Relaxed structures: Ag5In

In Ag5In, a fraction x of the Ag atoms was replaced by Au. Every composition used one cell of 6 atoms with 5 of these sites, and the atoms and the lattice relaxed.

Ag5In (R32), relaxed in PBEsol (VASP):
{"group": "R32", "cell": {"a": 5.031, "c": 14.231}, "sites": [["Ag", "6c", 0, 0, 0.1669], ["Ag", "9d", 0, 0.3317, 0], ["In", "3b", 0, 0, 0.5]]}

Ag3Au2In (P1), relaxed in PBEsol (VASP) (doubtful: the result may have an error that comes from the set-up or the analysis):
6
Lattice="2.4999 1.5059 4.75 -2.5196 1.489 4.7656 -0.0243 -2.8857 4.7245" pbc="T T T"
Ag -0.024 0.013 2.393
Ag -0.837 -1.432 4.73
In -0.044 0.045 7.106
Au -0.864 -1.381 9.487
Ag -0.833 1.546 9.512
Au -0.052 0.085 11.862

AgAu4In (C2), relaxed in PBEsol (VASP) (doubtful: the result may have an error that comes from the set-up or the analysis):
{"group": "C2", "cell": {"a": 8.675, "b": 5.095, "c": 5.628, "beta": 122.32}, "sites": [["Ag", "2a", 0, 0.6759, 0], ["Au", "4c", 0.1661, 0.1718, 0.0022], ["Au", "4c", 0.1679, 0.9942, 0.5044], ["In", "2b", 0, 0.4922, 0.5]]}
